Relaxed point defects in CaBe2P2 (P-3m1)

Each is one defect in a periodic cell, named by the atoms that it adds and removes. Nearby atoms may have rearranged, and its site needn't be the most stable one. Unless it was free, the lattice is the bulk crystal's, which may come from another functional.

Ca in place of one P atom (Be24Ca13P23, charge +5), loosely relaxed in r2SCAN+rVV10:
60
Lattice="7.4686 0 -6.5871 -3.7343 6.468 -6.5871 3.7343 6.468 6.5871" pbc="T T T"
Be 1.839 5.314 -9.088
Be 5.497 5.26 -9.086
P 3.673 4.268 -8.471
P 1.819 7.523 -8.499
P 5.513 7.524 -8.505
Be 3.591 8.546 -8.483
Ca 5.485 3.247 -6.702
Ca -0.047 6.408 -6.644
Ca 3.672 6.372 -6.557
Ca 5.63 9.715 -6.542
P 5.582 5.384 -4.775
P -0.032 8.586 -4.768
P 3.709 8.614 -4.804
P 3.726 2.154 -4.747
P -1.879 5.325 -4.748
P 1.845 5.351 -4.75
P 7.468 8.623 -4.744
P 5.603 11.867 -4.745
Be 0.032 4.244 -4.14
Be 3.715 4.293 -4.118
Be 1.929 7.488 -4.135
Be 5.578 7.601 -4.149
Be 3.678 10.746 -4.128
Be 7.439 10.755 -4.074
Be 5.167 0.833 -3.975
Ca 8.665 2.878 -3.962
Be 7.402 5.279 -3.828
Be -1.129 7.003 -3.846
Be 1.811 5.4 -2.552
Be 3.7 8.617 -2.553
Be -0.032 2.128 -2.531
Be 3.691 2.188 -2.523
Be 5.481 5.423 -2.518
Be 0.037 8.648 -2.453
Be 7.422 8.587 -2.522
Be 1.877 11.848 -2.533
Be 9.391 5.412 -2.438
P 1.839 1.069 -1.892
P -0.06 4.29 -1.892
P 3.731 4.345 -1.939
P 7.42 4.275 -1.906
P 1.826 7.537 -1.933
P 5.564 7.531 -1.93
P 9.312 7.521 -1.881
P 3.705 10.75 -1.927
P -0.021 10.754 -1.895
Ca 1.973 3.326 -0.334
Ca -0.018 6.465 -0.058
Ca 3.721 6.511 -0.06
Ca -0.013 12.831 -0.098
Ca 5.525 3.272 0.027
Ca 7.434 6.471 -0.02
Ca 1.877 9.653 -0.043
Ca 5.55 9.664 -0.045
P 1.856 5.419 1.831
P 5.567 5.392 1.839
P 3.725 8.608 1.846
Be 3.791 4.359 2.511
Be 5.537 7.527 2.466
Be 1.871 7.63 2.478

Ca in place of one P atom (Be24Ca13P23, charge -1), loosely relaxed in r2SCAN+rVV10:
60
Lattice="7.4686 0 -6.5871 -3.7343 6.468 -6.5871 3.7343 6.468 6.5871" pbc="T T T"
Ca 3.737 7.361 -10.713
Be 5.627 5.367 -9.058
Be 1.851 5.366 -9.048
Be 3.737 8.965 -8.801
P 5.592 7.624 -8.564
P 3.749 4.346 -8.481
P 1.904 7.656 -8.541
Ca 0.014 6.516 -6.661
Ca 1.861 3.266 -6.614
Ca 3.76 6.503 -6.616
Ca 5.604 9.738 -6.588
Ca 5.672 3.201 -6.501
P -1.81 5.364 -4.767
P 0.108 8.631 -4.767
P 7.472 8.636 -4.755
P 3.648 2.207 -4.735
P 1.892 5.386 -4.745
P 5.635 5.374 -4.679
P 3.766 8.629 -4.719
P 5.556 11.835 -4.723
Be 0.046 4.297 -4.12
Be 3.749 4.346 -4.083
Be 1.932 7.539 -4.141
Be 5.624 7.557 -4.113
Be 3.721 10.773 -4.119
Be 7.474 10.763 -4.109
Be 7.473 4.225 -3.954
Be 4.857 0.747 -3.871
Be -1.106 7.18 -3.926
Be -0.02 2.173 -2.506
Be 3.643 2.216 -2.49
Be 1.857 5.399 -2.509
Be 5.584 5.442 -2.476
Be 9.29 5.442 -2.523
Be 0.06 8.642 -2.522
Be 3.747 8.643 -2.501
Be 7.459 8.641 -2.51
Be 1.861 11.883 -2.539
P 1.85 1.105 -1.936
P 0.001 4.334 -1.905
P 3.713 4.33 -1.86
P 1.877 7.564 -1.899
P 5.589 7.592 -1.882
P 9.315 7.586 -1.93
P -0.014 10.762 -1.95
P 3.728 10.813 -1.896
P 7.469 4.495 -1.75
Ca 5.624 3.277 0.007
Ca -0.01 6.454 -0.026
Ca 3.715 6.454 -0.003
Ca 7.472 6.589 0.012
Ca 1.869 9.706 -0.049
Ca 1.801 3.192 0.063
P 5.606 5.405 1.847
P 3.711 8.615 1.84
P 1.838 5.357 1.871
Be 3.733 4.332 2.441
Be 1.856 7.552 2.44
Be 5.552 7.576 2.444
Ca 3.72 6.377 6.331

Ca in place of one P atom (Be24Ca13P23, charge -3, atomic moments summing to 0.7 μB), loosely relaxed in r2SCAN+rVV10:
60
Lattice="7.4686 0 -6.5871 -3.7343 6.468 -6.5871 3.7343 6.468 6.5871" pbc="T T T"
Be 5.579 5.39 -9.159
Be 1.843 5.405 -9.126
P 5.519 7.591 -8.662
P 1.929 7.611 -8.617
P 3.71 4.326 -8.531
Be 3.734 8.662 -8.16
Ca 5.52 3.201 -6.713
Ca -0.004 6.49 -6.664
Ca 3.751 6.508 -6.583
Ca 5.606 9.656 -6.56
Ca 7.472 0.062 -6.496
Ca 1.912 9.659 -6.539
P 3.64 2.138 -4.779
P -1.812 5.292 -4.784
P 1.875 5.365 -4.758
P 0.112 8.591 -4.751
P 5.551 11.776 -4.759
P 5.606 5.33 -4.723
P 7.478 8.585 -4.736
P 3.763 8.576 -4.621
Be -1.61 7.373 -4.266
Be 5.296 0.881 -4.176
Be 0.02 4.244 -4.169
Be 7.485 10.774 -4.163
Ca 7.457 2.726 -4.073
Be 3.711 4.265 -4.127
Be 1.944 7.526 -4.121
Be 5.63 7.516 -4.112
Be 3.737 10.708 -4.132
Be 7.487 5.446 -3.711
Be 3.72 2.117 -2.544
Be 0.001 2.154 -2.519
Be 1.851 5.37 -2.516
Be -0.022 8.597 -2.526
Be 3.713 8.588 -2.456
Be 7.452 8.587 -2.519
Be 1.848 11.832 -2.505
Be 5.548 5.383 -2.43
Be 9.375 5.377 -2.421
P 1.867 1.047 -1.953
P -0.009 4.305 -1.957
P 3.728 4.285 -1.908
P 1.84 7.504 -1.868
P 5.593 7.522 -1.864
P 9.353 7.533 -1.939
P 0.005 10.759 -1.876
P 3.721 10.79 -1.897
P 7.476 4.345 -1.806
Ca 1.934 3.162 -0.097
Ca -0.034 6.403 -0.058
Ca 3.729 6.428 -0.015
Ca 7.494 6.474 -0.009
Ca 1.858 9.667 -0.027
Ca 5.595 9.703 -0.036
P 1.874 5.331 1.836
P 3.727 8.577 1.831
P 5.609 5.365 1.857
Be 1.867 7.512 2.429
Be 5.567 7.528 2.412
Be 3.769 4.263 2.495

Ca in place of one P atom (Be24Ca13P23, charge +2, atomic moments summing to 0.4 μB), loosely relaxed in r2SCAN+rVV10:
60
Lattice="7.4686 0 -6.5871 -3.7343 6.468 -6.5871 3.7343 6.468 6.5871" pbc="T T T"
Ca 3.787 7.329 -10.705
Be 5.588 5.346 -9.039
Be 1.881 5.372 -9.049
Be 3.722 8.946 -8.8
P 3.74 4.328 -8.453
P 5.586 7.631 -8.539
P 1.904 7.652 -8.525
Ca 0.012 6.515 -6.655
Ca 5.665 3.227 -6.554
Ca 3.76 6.499 -6.577
Ca 5.602 9.752 -6.594
P -1.816 5.374 -4.771
P 0.085 8.647 -4.775
P 7.469 8.661 -4.763
P 5.575 11.887 -4.75
P 3.645 2.226 -4.733
P 1.88 5.406 -4.75
P 5.629 5.387 -4.7
P 3.757 8.649 -4.746
Be 0.074 4.275 -4.117
Be 3.749 4.379 -4.072
Be 1.943 7.554 -4.135
Be 5.611 7.579 -4.116
Be 7.482 10.742 -4.068
Be 3.676 10.765 -4.125
Be 7.468 4.301 -3.969
Be 4.823 0.77 -3.872
Be -1.004 7.145 -3.866
Be -0.03 2.194 -2.533
Be 3.66 2.289 -2.486
Be 1.855 5.425 -2.505
Be 5.573 5.46 -2.485
Be 9.31 5.451 -2.538
Be 7.441 8.641 -2.529
Be 0.067 8.705 -2.518
Be 3.732 8.654 -2.525
Be 1.873 11.906 -2.547
P 1.869 1.135 -1.926
P -0.012 4.346 -1.894
P 3.706 4.367 -1.851
P 1.862 7.577 -1.903
P 5.578 7.6 -1.895
P 9.307 7.604 -1.934
P -0.004 10.783 -1.941
P 3.731 10.828 -1.91
P 7.463 4.483 -1.78
Ca 1.875 9.702 -0.053
Ca 1.802 3.227 0.009
Ca 5.628 3.309 0.002
Ca -0.001 6.472 -0.002
Ca 3.714 6.492 -0.003
Ca 7.443 6.587 -0.012
Ca 5.554 9.739 -0.034
P 5.588 5.421 1.839
P 3.718 8.631 1.832
P 1.838 5.368 1.855
Be 3.729 4.353 2.446
Be 1.853 7.558 2.443
Be 5.528 7.567 2.449
Ca 3.717 6.433 6.258

Ca in place of one P atom (Be24Ca13P23, charge +4, atomic moments summing to 0.3 μB), loosely relaxed in r2SCAN+rVV10:
60
Lattice="7.4686 0 -6.5871 -3.7343 6.468 -6.5871 3.7343 6.468 6.5871" pbc="T T T"
Be 1.848 5.313 -9.085
Be 5.505 5.257 -9.081
P 3.695 4.254 -8.454
P 1.825 7.52 -8.495
P 5.517 7.532 -8.508
Be 3.597 8.549 -8.474
Ca 5.591 3.203 -6.645
Ca -0.056 6.416 -6.647
Ca 3.691 6.389 -6.56
Ca 5.624 9.711 -6.545
P 1.849 5.356 -4.757
P 5.575 5.416 -4.766
P -0.046 8.595 -4.758
P 3.7 8.625 -4.798
P 3.727 2.151 -4.745
P -1.865 5.31 -4.745
P 7.465 8.623 -4.748
P 5.599 11.859 -4.733
Ca 8.52 2.803 -4.063
Be 0.032 4.237 -4.148
Be 3.719 4.295 -4.123
Be 1.912 7.496 -4.137
Be 5.568 7.609 -4.146
Be 3.681 10.75 -4.127
Be 7.444 10.754 -4.071
Be 5.295 0.904 -4.028
Be -1.144 7.01 -3.852
Be 7.402 5.273 -3.832
Be 1.806 5.398 -2.552
Be -0.032 2.12 -2.54
Be 3.688 2.171 -2.533
Be 5.477 5.421 -2.509
Be 3.697 8.621 -2.548
Be 7.428 8.585 -2.516
Be 0.022 8.674 -2.455
Be 1.877 11.85 -2.529
Be 9.395 5.402 -2.441
P 1.848 1.057 -1.916
P -0.059 4.294 -1.915
P 3.717 4.339 -1.935
P 7.422 4.274 -1.912
P 1.821 7.543 -1.93
P 5.56 7.533 -1.922
P 9.307 7.515 -1.895
P -0.007 10.782 -1.864
P 3.709 10.752 -1.918
Ca 1.906 3.267 -0.334
Ca -0.029 6.464 -0.062
Ca 3.726 6.511 -0.055
Ca 0.007 0.02 -0.036
Ca 5.53 3.266 0.028
Ca 7.422 6.471 -0.013
Ca 1.885 9.659 -0.038
Ca 5.548 9.654 -0.038
P 1.852 5.4 1.827
P 5.557 5.381 1.837
P 3.728 8.595 1.835
Be 3.766 4.348 2.534
Be 5.547 7.523 2.457
Be 1.865 7.612 2.473

Ca in place of one P atom (Be24Ca13P23, charge -2, atomic moments summing to 1.2 μB), loosely relaxed in r2SCAN+rVV10:
60
Lattice="7.4686 0 -6.5871 -3.7343 6.468 -6.5871 3.7343 6.468 6.5871" pbc="T T T"
Be 5.586 5.373 -9.151
Be 1.845 5.392 -9.124
P 1.919 7.601 -8.6
P 5.532 7.587 -8.629
P 3.71 4.313 -8.523
Be 3.73 8.652 -8.209
Ca 5.531 3.186 -6.714
Ca -0.002 6.486 -6.659
Ca 3.741 6.456 -6.584
Ca 1.87 9.684 -6.55
Ca 5.637 9.671 -6.556
Ca 7.478 0.084 -6.502
P 3.639 2.141 -4.766
P -1.814 5.289 -4.765
P 1.875 5.362 -4.752
P 5.606 5.325 -4.72
P 0.11 8.592 -4.741
P 3.763 8.577 -4.681
P 7.489 8.582 -4.735
P 5.561 11.778 -4.749
Be -1.605 7.368 -4.256
Be 5.312 0.896 -4.181
Be 0.015 4.241 -4.153
Be 7.491 10.767 -4.151
Ca 7.471 2.724 -4.094
Be 3.706 4.262 -4.118
Be 1.943 7.525 -4.131
Be 5.635 7.517 -4.119
Be 3.738 10.704 -4.137
Be 7.48 5.412 -3.705
Be 3.712 2.122 -2.54
Be 0.005 2.155 -2.52
Be 1.842 5.374 -2.519
Be -0.015 8.609 -2.518
Be 3.711 8.61 -2.486
Be 7.456 8.585 -2.521
Be 1.848 11.839 -2.51
Be 5.523 5.406 -2.445
Be 9.398 5.402 -2.43
P 1.864 1.045 -1.946
P -0.006 4.301 -1.942
P 3.721 4.293 -1.9
P 1.846 7.517 -1.887
P 5.582 7.536 -1.884
P 9.356 7.538 -1.929
P 0.008 10.769 -1.867
P 3.717 10.788 -1.905
P 7.474 4.362 -1.815
Ca 1.913 3.145 -0.107
Ca -0.026 6.403 -0.058
Ca 3.723 6.444 -0.016
Ca 7.483 6.483 -0.012
Ca 1.863 9.66 -0.027
Ca 5.586 9.695 -0.033
P 1.87 5.321 1.845
P 3.727 8.575 1.836
P 5.601 5.361 1.853
Be 1.876 7.505 2.444
Be 5.567 7.527 2.424
Be 3.772 4.264 2.507

Be in place of one P atom (Be25Ca12P23, charge +3), loosely relaxed in r2SCAN+rVV10:
60
Lattice="7.4686 0 -6.5871 -3.7343 6.468 -6.5871 3.7343 6.468 6.5871" pbc="T T T"
Be 3.663 6.46 -10.051
Be 3.739 8.63 -9.218
Be 1.782 5.361 -9.04
Be 5.672 5.377 -9.048
P 3.732 4.376 -8.498
P 1.921 7.546 -8.501
P 5.557 7.555 -8.49
Ca 1.857 3.257 -6.596
Ca 5.597 3.272 -6.619
Ca -0.005 6.495 -6.594
Ca 3.732 6.506 -6.554
Ca 5.593 9.725 -6.617
P 7.472 8.627 -4.752
P 3.761 2.192 -4.748
P -1.912 5.444 -4.705
P 1.855 5.409 -4.725
P 5.604 5.424 -4.746
P -0.03 8.663 -4.747
P 3.73 8.682 -4.728
P 5.666 11.918 -4.71
Be 7.489 10.696 -4.155
Be 5.443 1.068 -4.052
Be 0.047 4.298 -4.066
Be 3.742 4.346 -4.098
Be 1.858 7.561 -4.103
Be 5.59 7.602 -4.108
Be 3.691 10.786 -4.056
Be 7.478 4.7 -4.01
Be -1.728 7.525 -4.035
Be 0.008 2.169 -2.508
Be 3.717 2.199 -2.539
Be 1.875 5.415 -2.496
Be 5.581 5.422 -2.513
Be 9.363 5.412 -2.512
Be 3.726 8.639 -2.502
Be 7.461 8.63 -2.536
Be 0.02 8.658 -2.531
Be 1.863 11.884 -2.504
P 7.474 4.284 -1.962
P 1.889 1.105 -1.878
P 0.01 4.317 -1.854
P 3.746 4.333 -1.885
P 1.852 7.563 -1.895
P 5.607 7.576 -1.895
P 9.336 7.576 -1.877
P -0.005 10.799 -1.877
P 3.715 10.8 -1.86
Ca 1.898 3.268 -0.038
Ca 5.609 3.269 -0.018
Ca 0.017 6.481 -0.022
Ca 3.749 6.509 -0.028
Ca 7.464 6.488 -0.039
Ca 1.869 9.699 -0.021
P 1.889 5.419 1.843
P 5.61 5.419 1.86
P 3.744 8.649 1.863
Be 3.738 4.343 2.487
Be 1.884 7.582 2.473
Be 5.592 7.566 2.474
Ca 3.744 6.506 6.513

Be in place of one P atom (Be25Ca12P23, charge +5), loosely relaxed in r2SCAN+rVV10:
60
Lattice="7.4686 0 -6.5871 -3.7343 6.468 -6.5871 3.7343 6.468 6.5871" pbc="T T T"
Be 3.662 6.297 -9.763
Be 1.757 5.32 -9.042
Be 5.67 5.33 -9.042
Be 3.74 8.692 -8.889
P 1.945 7.561 -8.595
P 5.523 7.559 -8.566
P 3.718 4.365 -8.489
Ca 5.578 3.272 -6.648
Ca -0.005 6.491 -6.608
Ca 5.632 9.732 -6.6
Ca 3.715 6.483 -6.524
P 3.72 2.21 -4.774
P 5.612 5.418 -4.761
P 7.476 8.635 -4.763
P 0.012 8.668 -4.774
P 3.745 8.671 -4.761
P -1.926 5.446 -4.718
P 1.862 5.407 -4.737
P 5.681 11.936 -4.721
Be 0.088 4.296 -4.066
Be 3.741 4.353 -4.095
Be 1.907 7.555 -4.119
Be 5.6 7.612 -4.123
Be 7.485 10.679 -4.141
Be 3.645 10.771 -4.066
Be 5.171 0.926 -4.035
Be 7.48 4.853 -3.982
Be -1.43 7.368 -4.015
Be 3.673 2.255 -2.562
Be 7.457 8.601 -2.557
Be 0.071 8.701 -2.557
Be -0.002 2.176 -2.516
Be 1.866 5.437 -2.512
Be 5.568 5.438 -2.504
Be 9.392 5.415 -2.507
Be 3.731 8.632 -2.528
Be 1.877 11.904 -2.524
P 7.476 4.309 -1.951
P 1.888 1.124 -1.884
P 0.012 4.32 -1.858
P 3.749 4.355 -1.896
P 1.852 7.574 -1.916
P 5.605 7.583 -1.914
P 9.333 7.574 -1.883
P 0.008 10.798 -1.892
P 3.705 10.792 -1.883
Ca 1.932 3.296 -0.067
Ca 5.599 3.296 0
Ca 0.027 6.498 -0.032
Ca 3.747 6.535 -0.04
Ca 7.446 6.505 -0.047
Ca 1.866 9.69 -0.039
Ca 5.558 9.719 -0.02
P 1.887 5.427 1.841
P 5.6 5.432 1.85
P 3.724 8.67 1.862
Be 3.739 4.357 2.492
Be 1.888 7.605 2.47
Be 5.553 7.56 2.479
Ca 3.748 6.462 6.45

Be in place of one P atom (Be25Ca12P23, charge -1, atomic moments summing to 0.9 μB), loosely relaxed in r2SCAN+rVV10:
60
Lattice="7.4686 0 -6.5871 -3.7343 6.468 -6.5871 3.7343 6.468 6.5871" pbc="T T T"
Be 1.873 5.396 -9.07
Be 5.598 5.401 -9.091
Be 3.668 8.725 -9.142
P 5.556 7.567 -8.518
P 3.742 4.307 -8.445
P 1.862 7.56 -8.448
Ca 1.882 3.24 -6.578
Ca 7.435 6.45 -6.592
Ca -0.019 6.466 -6.582
Ca 3.759 6.471 -6.599
Ca 1.862 9.699 -6.58
Ca 5.61 9.684 -6.602
Ca 5.661 3.227 -6.525
Ca -3.696 6.474 -6.549
Be 7.53 2.131 -4.714
P 3.74 2.155 -4.705
P -1.826 5.319 -4.723
P 1.877 5.382 -4.716
P 5.595 5.393 -4.692
P 0.041 8.598 -4.716
P 3.75 8.617 -4.705
P 7.473 8.604 -4.713
P 5.618 11.844 -4.702
Be -1.862 7.485 -4.225
Be 5.591 1.069 -4.064
Be 0.016 4.269 -4.101
Be 3.739 4.314 -4.088
Be 1.885 7.54 -4.096
Be 5.607 7.537 -4.087
Be 3.748 10.764 -4.098
Be 7.491 10.759 -4.094
Be 7.422 4.249 -4.03
Be -0.005 2.149 -2.478
Be 3.72 2.147 -2.476
Be 1.858 5.376 -2.477
Be 5.593 5.397 -2.465
Be 9.318 5.392 -2.476
Be -0.027 8.611 -2.497
Be 3.728 8.62 -2.477
Be 7.469 8.621 -2.476
Be 1.854 11.855 -2.482
P 1.864 1.069 -1.885
P -0.005 4.308 -1.871
P 3.72 4.303 -1.855
P 1.859 7.535 -1.86
P 5.594 7.549 -1.852
P 9.335 7.547 -1.865
P -0.006 10.774 -1.862
P 3.732 10.781 -1.862
P 7.448 4.346 -1.814
Ca 3.734 6.422 0.018
Ca 7.482 6.473 0.028
Ca 1.854 9.69 0.003
Ca 1.84 3.18 0.053
P 1.86 5.355 1.89
P 5.615 5.373 1.877
P 3.752 8.586 1.869
Be 3.738 4.285 2.493
Be 1.875 7.515 2.496
Be 5.615 7.523 2.488

Be in place of one P atom (Be25Ca12P23, charge -3), loosely relaxed in r2SCAN+rVV10:
60
Lattice="7.4686 0 -6.5871 -3.7343 6.468 -6.5871 3.7343 6.468 6.5871" pbc="T T T"
Be 3.742 8.639 -9.279
Be 1.852 5.417 -9.073
Be 5.615 5.413 -9.071
P 3.736 4.325 -8.451
P 1.861 7.551 -8.457
P 5.607 7.543 -8.446
Ca 1.864 3.261 -6.568
Ca 7.472 6.407 -6.561
Ca -0.031 6.486 -6.569
Ca 3.725 6.497 -6.606
Ca 1.89 9.686 -6.605
Ca 5.57 9.699 -6.6
Ca 7.446 0.071 -6.497
Ca 5.67 3.208 -6.497
Be 7.478 2.157 -4.809
P 3.703 2.166 -4.717
P -1.855 5.367 -4.708
P 1.867 5.409 -4.719
P 5.582 5.417 -4.693
P 0.055 8.632 -4.692
P 3.74 8.623 -4.698
P 7.463 8.614 -4.719
P 5.584 11.82 -4.703
Be 5.698 1.132 -4.18
Be 7.473 4.195 -4.167
Be -1.963 7.602 -4.171
Be -0.013 4.312 -4.112
Be 3.727 4.324 -4.102
Be 5.589 7.537 -4.101
Be 1.886 7.567 -4.1
Be 3.75 10.773 -4.107
Be 7.473 10.777 -4.103
Be 3.732 2.125 -2.49
Be -0.013 2.156 -2.473
Be 1.861 5.375 -2.484
Be 5.617 5.38 -2.481
Be 9.295 5.401 -2.489
Be -0.021 8.609 -2.474
Be 3.727 8.622 -2.47
Be 7.468 8.636 -2.48
Be 1.84 11.862 -2.482
P 1.849 1.075 -1.898
P -0.001 4.311 -1.898
P 3.722 4.3 -1.861
P 7.461 4.322 -1.856
P 1.871 7.539 -1.85
P 5.601 7.554 -1.852
P 9.325 7.557 -1.893
P -0.012 10.787 -1.856
P 3.717 10.783 -1.858
Ca 3.729 6.457 0.016
Ca 7.515 6.478 0.012
Ca 1.865 9.705 0.021
Ca 1.801 3.205 0.091
P 1.903 5.412 1.885
P 5.627 5.394 1.869
P 3.732 8.625 1.859
Be 3.761 4.315 2.492
Be 1.888 7.545 2.477
Be 5.611 7.561 2.469

Be in place of one P atom (Be25Ca12P23, charge +2, atomic moments summing to 0.5 μB), loosely relaxed in r2SCAN+rVV10:
60
Lattice="7.4686 0 -6.5871 -3.7343 6.468 -6.5871 3.7343 6.468 6.5871" pbc="T T T"
Be 5.546 5.35 -9.128
Be 1.868 5.364 -9.078
Be 3.499 8.815 -8.853
P 5.414 7.658 -8.759
P 3.726 4.299 -8.455
P 1.821 7.57 -8.449
Ca 5.615 3.235 -6.576
Ca 0.018 6.419 -6.622
Ca 3.724 6.443 -6.595
Ca 5.616 9.725 -6.592
P -1.807 5.265 -4.761
P 0.061 8.61 -4.771
P 3.746 2.164 -4.697
P 1.882 5.361 -4.731
P 5.606 5.368 -4.721
P 3.755 8.621 -4.744
P 7.474 8.604 -4.731
P 5.644 11.889 -4.714
Be -1.418 7.23 -4.175
Be 8.007 1.959 -4.139
Be 0.059 4.223 -4.108
Be 3.737 4.314 -4.09
Be 1.917 7.508 -4.117
Be 5.611 7.552 -4.095
Be 7.481 10.749 -4.088
Be 3.718 10.757 -4.099
Be 5.408 0.992 -3.986
Be 7.422 4.383 -3.984
Be -0.022 2.155 -2.493
Be 3.68 2.19 -2.472
Be 1.839 5.393 -2.499
Be 5.541 5.438 -2.48
Be 9.344 5.411 -2.48
Be 3.713 8.628 -2.51
Be 7.448 8.613 -2.489
Be -0.018 8.675 -2.544
Be 1.866 11.867 -2.489
P 1.851 1.086 -1.862
P -0.032 4.326 -1.87
P 3.708 4.329 -1.867
P 1.816 7.545 -1.903
P 9.324 7.547 -1.853
P 5.571 7.56 -1.875
P -0.011 10.791 -1.87
P 3.729 10.78 -1.891
P 7.423 4.403 -1.825
Ca 1.873 3.229 -0.044
Ca 5.594 3.279 0.024
Ca -0.012 6.462 -0.02
Ca 3.717 6.461 -0.005
Ca 7.441 6.51 0.04
Ca 1.875 9.635 -0.041
Ca 5.591 9.7 -0.007
Ca 0.033 12.917 -0.018
P 1.84 5.315 1.88
P 5.596 5.378 1.88
P 3.748 8.565 1.873
Be 3.728 4.297 2.498
Be 1.852 7.519 2.507
Be 5.58 7.509 2.504

Be in place of one P atom (Be25Ca12P23, charge +4, atomic moments summing to 0.3 μB), loosely relaxed in r2SCAN+rVV10:
60
Lattice="7.4686 0 -6.5871 -3.7343 6.468 -6.5871 3.7343 6.468 6.5871" pbc="T T T"
Be 3.68 6.377 -9.811
Be 1.759 5.342 -9.051
Be 5.68 5.346 -9.055
Be 3.739 8.675 -9.057
P 3.724 4.383 -8.499
P 5.535 7.55 -8.533
P 1.932 7.553 -8.547
Ca 5.595 3.281 -6.629
Ca -0.014 6.496 -6.599
Ca 5.604 9.728 -6.61
Ca 3.734 6.501 -6.531
P 3.741 2.199 -4.763
P 5.606 5.422 -4.753
P 7.473 8.63 -4.762
P -0.007 8.663 -4.76
P -1.913 5.431 -4.714
P 1.86 5.406 -4.734
P 3.736 8.673 -4.744
P 5.664 11.918 -4.716
Be 7.481 10.693 -4.161
Be 0.062 4.299 -4.075
Be 3.74 4.348 -4.097
Be 1.883 7.555 -4.114
Be 5.595 7.608 -4.117
Be 3.671 10.778 -4.067
Be 5.307 0.986 -4.045
Be 7.48 4.775 -4
Be -1.582 7.441 -4.037
Be 3.694 2.229 -2.556
Be 7.461 8.617 -2.553
Be 0.004 2.174 -2.514
Be 1.87 5.425 -2.506
Be 5.574 5.432 -2.51
Be 9.381 5.418 -2.51
Be 3.729 8.636 -2.516
Be 0.047 8.681 -2.55
Be 1.87 11.898 -2.514
P 7.475 4.305 -1.958
P 1.889 1.117 -1.882
P 0.014 4.32 -1.859
P 3.746 4.343 -1.89
P 1.851 7.568 -1.906
P 5.608 7.584 -1.906
P 9.334 7.577 -1.881
P 0.003 10.8 -1.883
P 3.707 10.795 -1.873
Ca 1.918 3.272 -0.049
Ca 5.606 3.283 -0.008
Ca 0.006 6.48 -0.025
Ca 3.755 6.519 -0.034
Ca 7.451 6.491 -0.04
Ca 1.869 9.705 -0.032
Ca 5.573 9.716 -0.016
P 1.891 5.422 1.841
P 5.605 5.425 1.855
P 3.734 8.658 1.862
Be 3.741 4.348 2.49
Be 1.885 7.593 2.469
Be 5.571 7.563 2.476
Ca 3.752 6.493 6.498

Be in place of one P atom (Be25Ca12P23, charge -2, atomic moments summing to 0.4 μB), loosely relaxed in r2SCAN+rVV10:
60
Lattice="7.4686 0 -6.5871 -3.7343 6.468 -6.5871 3.7343 6.468 6.5871" pbc="T T T"
Ca 3.73 6.509 -13.097
Be 3.721 8.719 -9.19
Be 1.866 5.407 -9.077
Be 5.602 5.403 -9.08
P 1.872 7.561 -8.481
P 5.58 7.559 -8.49
P 3.741 4.306 -8.444
Ca 1.874 3.23 -6.571
Ca 7.447 6.439 -6.578
Ca -0.023 6.491 -6.586
Ca 3.753 6.482 -6.604
Ca 1.879 9.668 -6.592
Ca 5.588 9.676 -6.59
Ca 5.655 3.177 -6.488
Be 7.483 2.115 -4.749
P 3.692 2.151 -4.708
P -1.838 5.346 -4.713
P 1.871 5.385 -4.715
P 5.606 5.382 -4.686
P 0.068 8.611 -4.701
P 3.746 8.595 -4.699
P 7.469 8.601 -4.714
P 5.587 11.805 -4.703
Be 5.641 1.107 -4.2
Be -1.884 7.574 -4.221
Be -0.003 4.283 -4.101
Be 3.733 4.307 -4.092
Be 1.896 7.54 -4.097
Be 5.604 7.524 -4.093
Be 3.752 10.746 -4.1
Be 7.479 10.764 -4.095
Be 7.481 4.213 -4.042
Be -0.009 2.146 -2.47
Be 3.727 2.127 -2.483
Be 1.858 5.367 -2.471
Be 5.604 5.384 -2.465
Be 9.314 5.397 -2.473
Be -0.021 8.605 -2.486
Be 3.726 8.616 -2.471
Be 7.469 8.621 -2.475
Be 1.846 11.852 -2.477
P 1.853 1.065 -1.88
P -0.005 4.301 -1.865
P 3.721 4.295 -1.851
P 1.865 7.529 -1.851
P 9.33 7.549 -1.878
P -0.009 10.775 -1.853
P 3.725 10.778 -1.856
P 7.46 4.34 -1.809
P 5.595 7.545 -1.85
Ca 3.726 6.441 0.024
Ca 7.508 6.489 0.028
Ca 1.86 9.69 0.016
Ca 1.827 3.164 0.091
P 1.881 5.378 1.894
P 5.62 5.373 1.875
P 3.734 8.604 1.87
Be 3.756 4.298 2.496
Be 1.88 7.531 2.487
Be 5.602 7.539 2.485
